Relaxed structures from a DFT study of an adlayer of atomic P on Rh(211)

They can include metastable forms and reference structures, such as a clean host or a free molecule. Learned potentials proposed many of the starting structures, and made any amorphous part.

A slab (P24Rh72), relaxed in rev-vdW-DF2 with the first 36 atoms held:
96
Lattice="10.4379 0 0 -2.0876 10.227 0 0 0 25" pbc="T T F"
Rh 9.394 0.852 6
Rh 7.307 2.557 6
Rh 5.219 4.261 6
Rh 3.131 5.966 6
Rh 1.044 7.67 6
Rh -1.044 9.375 6
Rh 3.479 0 6.778
Rh 1.392 1.704 6.778
Rh -0.696 3.409 6.778
Rh 7.654 5.114 6.778
Rh 5.567 6.818 6.778
Rh 3.479 8.523 6.778
Rh 5.915 0.852 7.556
Rh 3.827 2.557 7.556
Rh 1.74 4.261 7.556
Rh -0.348 5.966 7.556
Rh 8.002 7.67 7.556
Rh 5.915 9.375 7.556
Rh 0 0 8.334
Rh 8.35 1.704 8.334
Rh 6.263 3.409 8.334
Rh 4.175 5.114 8.334
Rh 2.088 6.818 8.334
Rh 0 8.523 8.334
Rh 2.436 0.852 9.112
Rh 0.348 2.557 9.112
Rh 8.698 4.261 9.112
Rh 6.611 5.966 9.112
Rh 4.523 7.67 9.112
Rh 2.436 9.375 9.112
Rh 6.959 0 9.89
Rh 4.871 1.704 9.89
Rh 2.783 3.409 9.89
Rh 0.696 5.114 9.89
Rh -1.392 6.818 9.89
Rh 6.959 8.523 9.89
Rh 3.122 5.947 10.612
Rh 1.031 7.66 10.616
Rh -1.059 9.38 10.619
Rh 9.379 0.857 10.653
Rh 7.302 2.543 10.666
Rh 5.226 4.249 10.655
Rh 1.39 1.695 11.411
Rh 9.711 3.42 11.45
Rh 5.609 6.801 11.43
Rh 3.479 8.54 11.374
Rh 1.409 10.225 11.424
Rh 7.628 5.089 11.474
Rh 5.885 0.859 12.219
Rh 3.817 2.533 12.224
Rh 1.729 4.267 12.167
Rh -0.388 5.956 12.222
Rh 8.039 7.67 12.198
Rh 5.901 9.341 12.326
Rh 0.056 0.024 13.012
Rh 2.055 6.744 12.985
Rh 0.029 8.556 12.952
Rh 6.197 3.39 13.147
Rh 4.126 5.12 13.087
Rh 8.29 1.745 13.152
P 4.279 7.433 13.244
Rh 0.423 2.595 13.777
Rh 2.596 9.26 13.784
Rh 2.504 0.875 13.904
Rh 8.665 4.359 13.964
Rh 6.507 6.259 14.033
P 2.597 3.271 14.155
P 6.676 10.107 14.391
Rh -1.291 7.107 14.706
P 1.035 7.572 14.841
P 6.816 2.04 14.982
P 5.327 4.526 14.976
Rh 0.756 5.175 14.995
Rh 5.137 8.549 14.991
P -0.89 9.536 15.032
Rh 4.467 2.218 15.381
P -0.544 3.358 15.598
P 4.315 0.018 15.75
Rh 3.258 4.774 15.873
P 7.947 5.511 15.902
P 6.243 7.004 16.286
Rh 7.799 8.746 16.426
Rh 8.007 0.611 16.489
P 6.75 3.56 16.601
P 0.66 8.947 16.656
P 3.986 9.371 16.805
P 2.586 6.762 17.068
P -1.147 6.889 17.087
P 0.806 5.457 17.317
P 8.912 2.646 17.448
P 10.255 0.68 17.61
P 5.098 2.405 17.654
P 3.382 3.735 17.995
P 4.323 5.733 17.951
P 6.838 0.128 18.6
P 6.883 9.433 18.566
